Relaxed structures from a DFT study of one Pd atom on free-standing pristine monolayer 1T-PtS2

They can include metastable forms and reference structures, such as a clean host or a free molecule. Learned potentials proposed many of the starting structures, and made any amorphous part.

A slab (PdPt16S32), relaxed in r2SCAN+rVV10:
49
Lattice="14.0943 0 0 -7.0471 12.206 0 0 0 16" pbc="T T F"
S 7.926 8.604 6.032
S -4.369 11.72 6.032
S 6.126 11.72 6.032
S 0.879 2.536 6.09
S 4.406 2.547 6.08
S 7.926 2.544 6.078
S 11.446 2.547 6.08
S -0.883 5.596 6.087
S 2.64 5.596 6.086
S 6.163 5.591 6.08
S 9.689 5.592 6.081
S 0.878 8.647 6.086
S -2.653 8.651 6.091
S 4.41 8.652 6.09
S -0.879 11.7 6.081
S 2.636 11.7 6.08
Pt 7.926 10.682 7.187
Pt 2.648 1.524 7.328
Pt 6.166 1.528 7.326
Pt 9.686 1.528 7.326
Pt 13.204 1.524 7.328
Pt 0.879 4.576 7.334
Pt 4.406 4.577 7.327
Pt 7.926 4.576 7.326
Pt 11.446 4.577 7.328
Pt -0.885 7.631 7.334
Pt 2.643 7.631 7.333
Pt 6.17 7.625 7.328
Pt 9.681 7.626 7.329
Pt -2.644 10.689 7.328
Pt 0.879 10.685 7.328
Pt 4.401 10.689 7.328
S 0.879 0.467 8.574
S 4.404 0.511 8.581
S 7.926 0.511 8.577
S 11.447 0.511 8.581
S -0.884 3.558 8.582
S 2.642 3.558 8.582
S 6.166 3.56 8.576
S 9.686 3.56 8.577
S -2.648 6.613 8.583
S 0.879 6.613 8.58
S 4.406 6.613 8.582
S 7.925 6.611 8.582
S -4.445 9.687 8.574
S -0.886 9.667 8.582
S 2.643 9.667 8.582
S 6.201 9.686 8.574
Pd 7.92 10.685 9.968

A slab (PdPt16S32), relaxed in r2SCAN+rVV10:
49
Lattice="14.0943 0 0 -7.0471 12.206 0 0 0 16" pbc="T T F"
S 0.887 2.545 6.043
S 4.398 2.542 6.034
S 7.931 2.541 6.035
S 11.441 2.545 6.043
S -0.883 5.595 6.042
S 2.637 5.598 6.038
S 6.164 5.602 6.035
S 9.691 5.598 6.039
S -2.646 8.648 6.042
S 0.88 8.648 6.042
S 4.406 8.64 6.043
S 7.922 8.64 6.043
S -4.402 11.706 6.043
S -0.883 11.695 6.038
S 2.636 11.706 6.043
S 6.164 11.699 6.02
Pt -0.883 1.532 7.273
Pt 2.637 1.525 7.306
Pt 6.164 1.532 7.273
Pt 9.691 1.525 7.306
Pt 0.88 4.579 7.29
Pt 4.406 4.576 7.273
Pt 7.922 4.576 7.273
Pt 11.448 4.579 7.29
Pt -0.883 7.63 7.29
Pt 2.641 7.629 7.29
Pt 6.164 7.634 7.306
Pt 9.687 7.628 7.29
Pt -6.164 10.679 7.273
Pt -2.644 10.683 7.29
Pt 0.877 10.683 7.289
Pt 4.398 10.679 7.273
S 4.407 0.51 8.54
S 7.92 0.51 8.54
S -0.883 3.559 8.536
S 2.643 3.566 8.54
S 6.164 3.562 8.522
S 9.685 3.566 8.541
S -2.644 6.613 8.538
S 0.878 6.613 8.538
S 4.4 6.608 8.54
S 7.928 6.608 8.54
S -4.409 9.666 8.536
S -0.883 9.664 8.538
S 2.643 9.666 8.535
S 0.823 0.478 8.563
S 11.504 0.478 8.563
S 6.164 9.728 8.563
Pd 6.17 11.701 9.98

A slab (PdPt16S32), relaxed in r2SCAN+rVV10:
49
Lattice="14.0943 0 0 -7.0471 12.206 0 0 0 16" pbc="T T F"
S 0.878 2.549 5.697
S 7.926 2.543 5.718
S 4.423 2.556 5.702
S 11.429 2.556 5.703
S -0.884 5.597 5.718
S 2.641 5.597 5.717
S 6.163 5.596 5.717
S 9.688 5.596 5.718
S -2.645 8.646 5.717
S 0.879 8.647 5.718
S 4.402 8.646 5.717
S 7.926 8.623 5.701
S -4.402 11.697 5.696
S -0.882 11.7 5.718
S 2.639 11.7 5.718
S 6.159 11.697 5.696
Pt 2.644 1.529 6.939
Pt 13.208 1.529 6.94
Pt 7.926 10.678 6.938
Pt 6.166 1.529 6.963
Pt 9.686 1.529 6.963
Pt 0.879 4.577 6.961
Pt 4.405 4.58 6.963
Pt 7.926 4.579 6.963
Pt 11.447 4.579 6.963
Pt -0.883 7.63 6.967
Pt 2.641 7.63 6.967
Pt 6.165 7.628 6.963
Pt 9.687 7.628 6.963
Pt -2.646 10.683 6.961
Pt 0.879 10.682 6.967
Pt 4.403 10.683 6.961
S 0.879 0.509 8.173
S 4.392 0.514 8.205
S 7.926 0.508 8.217
S 11.459 0.514 8.205
S -0.882 3.551 8.205
S 2.639 3.551 8.205
S 6.165 3.562 8.213
S 9.687 3.562 8.213
S -2.644 6.614 8.217
S 0.879 6.61 8.214
S 4.401 6.614 8.217
S 7.926 6.612 8.212
S -4.415 9.672 8.204
S -0.886 9.666 8.214
S 2.643 9.666 8.214
S 6.173 9.671 8.204
Pd 0.89 0.493 10.304

A slab (PdPt16S32), relaxed in r2SCAN+rVV10:
49
Lattice="14.0943 0 0 -7.0471 12.206 0 0 0 16" pbc="T T F"
S 7.91 2.516 6.349
S 6.135 5.472 6.341
S 4.372 8.528 6.289
S 7.933 8.531 6.298
S 6.099 11.516 6.335
S 2.597 11.655 6.331
S 11.37 2.659 6.432
S 9.741 5.503 6.41
S -2.67 8.633 6.406
S 0.832 8.613 6.39
S -0.938 11.684 6.382
S 4.264 2.504 6.505
S 2.551 5.476 6.519
S -4.474 11.776 6.536
S -0.855 5.565 6.609
S 0.541 2.455 7.451
Pt 6.146 7.531 7.545
Pt 7.864 10.515 7.535
Pt 6.153 1.505 7.63
Pt 9.709 1.5 7.602
Pt 7.927 4.522 7.618
Pt 2.616 7.605 7.626
Pt 9.666 7.585 7.615
Pt 4.296 10.544 7.569
Pt 0.836 10.668 7.612
Pt 4.393 4.545 7.707
Pt -0.913 7.658 7.71
Pt -2.683 10.674 7.665
Pt 11.432 4.598 7.801
Pt 2.664 1.504 7.976
Pt 0.866 4.7 8.003
Pd 13.418 0.253 8.455
S 7.917 0.487 8.847
S 7.902 6.561 8.848
S 6.106 9.527 8.801
S 11.188 0.328 8.925
S 6.186 3.526 8.891
S 9.651 3.502 8.915
S 4.407 6.61 8.87
S -4.467 9.618 8.876
S 2.578 9.625 8.853
S -0.913 9.697 8.901
S 4.513 0.453 8.966
S -2.707 6.696 8.977
S 0.896 6.818 9.019
S 2.752 3.639 9.185
S -0.993 4.264 9.548
S 1.334 0.356 9.602
Pt 0.067 2.311 9.711

A slab (PdPt16S32), relaxed in r2SCAN+rVV10:
49
Lattice="14.0943 0 0 -7.0471 12.206 0 0 0 16" pbc="T T F"
S 4.396 8.568 6.202
S 7.913 8.581 6.225
S 6.144 11.591 6.159
S 4.366 2.505 6.338
S 7.926 2.509 6.325
S 2.619 5.53 6.297
S 6.165 5.529 6.279
S 9.708 5.522 6.325
S -2.655 8.628 6.299
S 0.849 8.622 6.283
S -4.427 11.696 6.306
S -0.907 11.682 6.303
S 2.619 11.69 6.264
S 0.832 2.565 6.415
S 11.494 2.562 6.428
S -0.907 5.577 6.403
Pd 13.215 1.331 7.516
Pt 2.635 7.607 7.502
Pt 6.152 7.576 7.49
Pt 9.666 7.603 7.521
Pt 4.386 10.617 7.454
Pt 7.9 10.612 7.498
Pt -2.667 10.665 7.549
Pt 0.866 10.663 7.527
Pt 2.62 1.513 7.599
Pt 6.152 1.498 7.564
Pt 9.693 1.495 7.57
Pt 4.39 4.543 7.554
Pt 7.922 4.537 7.563
Pt -0.9 7.636 7.58
Pt 0.862 4.615 7.663
Pt 11.436 4.577 7.678
S 2.647 9.637 8.737
S 6.134 9.606 8.718
S 11.44 0.396 8.764
S 0.869 0.451 8.828
S 4.392 0.478 8.816
S 7.921 0.473 8.793
S 6.154 3.536 8.811
S 4.395 6.597 8.758
S 7.907 6.59 8.776
S -2.699 6.677 8.846
S 0.91 6.688 8.825
S -4.448 9.632 8.766
S -0.894 9.674 8.8
S 9.661 3.516 8.86
S 2.636 3.55 8.857
S -0.875 4.186 9.28
Pt -0.273 2.199 9.841

A slab (PdPt16S32), relaxed in r2SCAN+rVV10:
49
Lattice="14.0943 0 0 -7.0471 12.206 0 0 0 16" pbc="T T F"
S 11.244 2.881 6.533
S 6.354 11.351 6.533
Pd 12.853 1.319 6.616
S 0.823 2.512 6.686
S 7.903 2.536 6.745
S 6.087 5.551 6.749
S 9.613 5.63 6.703
S 4.384 8.631 6.744
S 7.919 8.565 6.703
S 2.73 11.751 6.727
S 4.33 2.494 6.794
S -0.908 5.635 6.775
S 2.561 5.558 6.794
S -2.629 8.656 6.771
S 0.899 8.668 6.759
S -4.385 11.657 6.776
S -0.856 11.705 6.759
Pt 6.16 1.524 8.011
Pt 9.774 1.599 7.958
Pt 4.332 4.538 8.025
Pt 7.879 4.575 7.978
Pt 11.38 4.694 7.993
Pt 2.636 7.628 8.01
Pt 6.138 7.591 7.977
Pt 9.683 7.627 7.996
Pt -0.866 7.662 8.024
Pt 7.992 10.563 7.994
Pt -2.608 10.68 8.025
Pt 0.941 10.717 7.983
Pt 4.508 10.72 7.958
Pt 2.544 1.453 8.054
Pt 0.767 4.532 8.053
S 7.998 0.548 9.225
S 9.659 3.606 9.226
S 7.905 6.6 9.227
S 6.189 9.617 9.226
S 2.71 9.708 9.224
S 4.403 0.51 9.267
S 11.517 0.549 9.332
Pt -0.631 1.671 9.276
S 2.549 3.508 9.284
S 6.129 3.554 9.252
S 0.88 6.613 9.266
S 4.379 6.586 9.252
S -2.649 6.682 9.289
S -4.348 9.626 9.289
S -0.815 9.703 9.253
S 1.041 0.176 9.467
S -1.089 3.867 9.465
